Relaxed crystal structures

CaMgTi2O6 (R3), relaxed in r2SCAN:
{"group": "R3", "cell": {"a": 5.182, "c": 14.28}, "sites": [["Ca", "3a", 0, 0, 0.364], ["Mg", "3a", 0, 0, 0.6408], ["Ti", "3a", 0, 0, 0.1452], ["Ti", "3a", 0, 0, 0.851], ["O", "9b", 0.3223, 0.0139, 0.239], ["O", "9b", 0.6823, 0.9308, 0.75]]}

CaZrO3 (R3c), relaxed in PBEsol:
{"group": "R3c", "cell": {"a": 5.625, "c": 14.298}, "sites": [["Ca", "6a", 0, 0, 0.275], ["Zr", "6a", 0, 0, -0.0001], ["O", "18b", 0.0745, 0.3489, 0.0687]]}

SrCaZr2O6 (R3), relaxed in PBEsol:
{"group": "R3", "cell": {"a": 5.715, "c": 14.252}, "sites": [["Ca", "3a", 0, 0, 0.274], ["Sr", "3a", 0, 0, 0.7589], ["Zr", "3a", 0, 0, -0.0023], ["Zr", "3a", 0, 0, 0.5003], ["O", "9b", 0.101, 0.3473, 0.0702], ["O", "9b", 0.6589, 0.9253, 0.5728]]}

Ca2YNbO6 (R3), relaxed in PBEsol:
{"group": "R3", "cell": {"a": 5.648, "c": 14.419}, "sites": [["Ca", "3a", 0, 0, 0.279], ["Ca", "3a", 0, 0, 0.7788], ["Y", "3a", 0, 0, 0.0038], ["Nb", "3a", 0, 0, 0.4986], ["O", "9b", 0.0764, 0.3736, 0.0727], ["O", "9b", 0.6729, 0.9375, 0.5649]]}

BaCa(CO3)2 (R-3), relaxed in PBEsol:
{"group": "R-3", "cell": {"a": 5.207, "c": 17.902}, "sites": [["Ba", "3a", 0, 0, 0], ["Ca", "3b", 0, 0, 0.5], ["C", "6c", 0, 0, 0.2461], ["O", "18f", 0.205, -0.0702, 0.247]]}
